Crystal record: SrCoO6At (P312)

The starting structure is a guess, made by putting other elements into another crystal's structure, with its cell estimated from like compounds, by learned potentials and a fit to DFT's volumes.

Structure relaxed by HSE06 in our DFT code. Also run on that structure: the hybrid HISS+SOC (our DFT code). Relaxed separately: r2SCAN (our DFT code).

Computing times, on virtual CPUs of a shared AMD EPYC server
Method | k-points | One run
HSE06 (our DFT code) | 5×5×5 | 75 s on 4 CPUs
HSE06 (VASP) | 5×5×5 | not given
r2SCAN (our DFT code) | 5×5×5 | 46 s on 1 CPU
OFR2 (VASP) | 5×5×5 | not given
SCAN (VASP) | 5×5×5 | not given
HISS+SOC (our DFT code) | 3×3×3 | 3.5 min on 4 CPUs
One run is the wall time to compute the 9-atom cell from scratch, at fixed geometry with those k-points, plus any analysis of its bands, orbitals and charges, which differs between methods.

The properties listed below are for a state with no moment on Co. Spin-orbit coupling splits the 6p bands of At by 2 eV or more, so the gaps, masses and densities of states of a method without it are rough. HISS is a doubly range-separated hybrid on PBE, with exact exchange only at middle range.

The crystal is trigonal (P312). Its primitive cell in JSON:
{"lattice_angstrom": [[5.1219, 0.0, 0.0], [-2.5609, 4.4357, 0.0], [0.0, 0.0, 5.4799]], "species": ["O", "O", "O", "O", "O", "O", "Co", "Sr", "At"], "fractional": [[0.3678, 0.9872, 0.6984], [0.0128, 0.3806, 0.6984], [0.6194, 0.6322, 0.6984], [0.0128, 0.6322, 0.3016], [0.6194, 0.9872, 0.3016], [0.3678, 0.3806, 0.3016], [0.3333, 0.6667, 0.5], [0.0, 0.0, 0.0], [0.6667, 0.3333, 0.5]]}

Property | HSE06 | r2SCAN | HISS+SOC
Band gap (eV) | 2.69 | 0.93 | 3.57
Formation energy (eV/atom) | −1.194 | −1.332 | n/a
Volume per atom (Å³) | 13.83 | 13.93 | n/a
Harmonic-mean electron mass (m_e) | n/a | 1.254 | n/a

In HSE06 the gap is indirect; the conduction edge is mainly O p and At s.

At 0 K, PBEsol in our DFT code finds no imaginary vibration at the zone centre.